Relaxed structures from a DFT study of O2 adsorbed on a free monolayer of WSe2

They can include metastable forms and reference structures, such as a clean host or a free molecule. Learned potentials proposed many of the starting structures, and made any amorphous part.

A slab (O2Se32W16, net moment 2 μB), relaxed in r2SCAN+rVV10 with the first atom held:
50
Lattice="13.1999 0 0 -6.5999 11.4314 0 0 0 20" pbc="T T F"
Se 1.65 0.953 5
Se 4.95 0.953 4.999
Se 8.25 0.953 5
Se 11.55 0.953 4.999
Se 0 3.811 4.999
Se 3.3 3.811 4.998
Se 6.6 3.811 4.999
Se 9.9 3.811 5
Se -1.65 6.669 5
Se 1.649 6.669 4.999
Se 4.949 6.669 4.998
Se 8.251 6.668 4.999
Se -3.301 9.527 5
Se 0 9.527 5
Se 3.3 9.527 4.999
Se 6.6 9.527 4.999
W 0 1.906 6.664
W 3.301 1.906 6.663
W 6.6 1.906 6.664
W 9.9 1.905 6.664
W -1.65 4.764 6.664
W 1.65 4.763 6.664
W 4.95 4.764 6.663
W 8.25 4.763 6.664
W -3.3 7.622 6.664
W 0 7.622 6.664
W 3.3 7.621 6.663
W 6.6 7.62 6.662
W -4.95 10.479 6.665
W -1.65 10.479 6.664
W 1.65 10.479 6.664
W 4.95 10.479 6.663
Se 1.651 0.956 8.327
Se 4.95 0.953 8.329
Se 8.25 0.953 8.329
Se 11.551 0.952 8.329
Se 0 3.811 8.329
Se 3.3 3.811 8.328
Se 6.6 3.811 8.328
Se 9.9 3.811 8.329
Se -1.65 6.669 8.329
Se 1.65 6.669 8.328
Se 4.95 6.669 8.328
Se 8.249 6.669 8.328
Se -3.3 9.527 8.33
Se 0 9.527 8.329
Se 3.3 9.527 8.328
Se 6.598 9.524 8.327
O -5.01 10.509 11.445
O -6.054 11.111 11.501

A slab (O2Se32W16, net moment 2 μB), relaxed in r2SCAN+rVV10 with the first atom held:
50
Lattice="13.1999 0 0 -6.5999 11.4314 0 0 0 20" pbc="T T F"
Se 1.65 0.953 5
Se 4.949 0.953 5.001
Se 8.249 0.953 5
Se 11.549 0.953 5
Se 0 3.811 5
Se 3.3 3.81 5
Se 6.6 3.81 5
Se 9.9 3.811 5
Se -1.65 6.668 5
Se 1.649 6.669 5
Se 4.95 6.669 4.999
Se 8.25 6.668 5
Se -3.3 9.526 5
Se -0.001 9.526 5
Se 3.299 9.526 5
Se 6.599 9.526 4.999
W -0.001 1.905 6.664
W 3.3 1.905 6.665
W 6.599 1.905 6.665
W 9.899 1.905 6.665
W -1.65 4.763 6.665
W 1.65 4.763 6.664
W 4.95 4.763 6.663
W 8.25 4.763 6.665
W -3.3 7.621 6.665
W 0 7.621 6.665
W 3.3 7.621 6.664
W 6.6 7.621 6.664
W -4.95 10.478 6.663
W -1.651 10.479 6.665
W 1.65 10.479 6.665
W 4.95 10.479 6.664
Se 1.648 0.95 8.327
Se 4.95 0.953 8.33
Se 8.249 0.953 8.329
Se 11.55 0.953 8.329
Se 0.001 3.81 8.33
Se 3.301 3.813 8.327
Se 6.599 3.811 8.329
Se 9.9 3.811 8.329
Se -1.65 6.668 8.329
Se 1.65 6.668 8.329
Se 4.95 6.668 8.328
Se 8.249 6.668 8.329
Se -3.301 9.526 8.329
Se -0.001 9.526 8.329
Se 3.3 9.526 8.329
Se 6.6 9.526 8.328
O 3.246 1.911 11.443
O 2.21 2.525 11.504

A slab (O2Se32W16, net moment 2 μB), relaxed in r2SCAN+rVV10 with the first atom held:
50
Lattice="13.1999 0 0 -6.5999 11.4314 0 0 0 20" pbc="T T F"
Se 1.65 0.953 5
Se 4.951 0.953 5
Se 8.251 0.953 5.001
Se 11.55 0.953 5
Se 0 3.811 5
Se 3.3 3.811 4.999
Se 6.601 3.811 5
Se 9.9 3.811 5.001
Se -1.65 6.669 5.001
Se 1.65 6.669 5
Se 4.95 6.669 4.999
Se 8.251 6.668 5
Se -3.3 9.527 5.001
Se 0 9.527 5.001
Se 3.3 9.527 5
Se 6.6 9.527 5
W 0 1.906 6.665
W 3.301 1.906 6.663
W 6.6 1.905 6.665
W 9.901 1.905 6.665
W -1.65 4.764 6.665
W 1.65 4.763 6.665
W 4.95 4.763 6.664
W 8.25 4.763 6.665
W -3.3 7.622 6.665
W 0 7.622 6.665
W 3.3 7.621 6.664
W 6.6 7.62 6.663
W -4.95 10.479 6.665
W -1.65 10.479 6.665
W 1.65 10.479 6.665
W 4.95 10.479 6.664
Se 1.652 0.955 8.327
Se 4.95 0.953 8.329
Se 8.25 0.953 8.33
Se 11.551 0.952 8.331
Se 0 3.811 8.329
Se 3.3 3.811 8.329
Se 6.6 3.811 8.329
Se 9.9 3.811 8.33
Se -1.65 6.669 8.33
Se 1.65 6.669 8.329
Se 4.95 6.668 8.328
Se 8.25 6.669 8.329
Se -3.3 9.527 8.331
Se 0 9.527 8.33
Se 3.3 9.527 8.329
Se 6.599 9.524 8.327
O -6.226 11.218 11.446
O -5.186 10.615 11.536

A slab (O2Se32W16, net moment 2 μB), relaxed in r2SCAN+rVV10 with the first atom held:
50
Lattice="13.1999 0 0 -6.5999 11.4314 0 0 0 20" pbc="T T F"
Se 1.65 0.95 5
Se 4.949 0.949 5
Se 8.249 0.949 5
Se 11.55 0.95 4.999
Se 0 3.808 5
Se 3.3 3.808 5
Se 6.599 3.807 4.999
Se 9.9 3.807 4.999
Se -1.65 6.666 5
Se 1.65 6.665 5
Se 4.95 6.666 5
Se 8.249 6.666 4.999
Se -3.3 9.523 5
Se -0.001 9.523 5
Se 3.299 9.523 4.999
Se 6.6 9.523 5
W 0 1.902 6.664
W 3.3 1.902 6.665
W 6.6 1.902 6.664
W 9.9 1.902 6.663
W -1.65 4.76 6.664
W 1.65 4.76 6.665
W 4.95 4.76 6.665
W 8.25 4.759 6.663
W -3.3 7.618 6.664
W 0 7.618 6.665
W 3.3 7.618 6.665
W 6.6 7.618 6.665
W -4.95 10.476 6.664
W -1.651 10.476 6.665
W 1.65 10.476 6.664
W 4.949 10.476 6.663
Se 1.649 0.949 8.329
Se 4.95 0.95 8.329
Se 8.25 0.95 8.329
Se 11.549 0.95 8.328
Se -0.001 3.807 8.329
Se 3.3 3.808 8.329
Se 6.6 3.808 8.329
Se 9.899 3.807 8.328
Se -1.651 6.665 8.329
Se 1.65 6.666 8.329
Se 4.95 6.665 8.33
Se 8.251 6.663 8.327
Se -3.301 9.523 8.33
Se 0 9.523 8.329
Se 3.3 9.524 8.329
Se 6.598 9.526 8.327
O 6.678 7.654 11.443
O 7.715 8.266 11.496
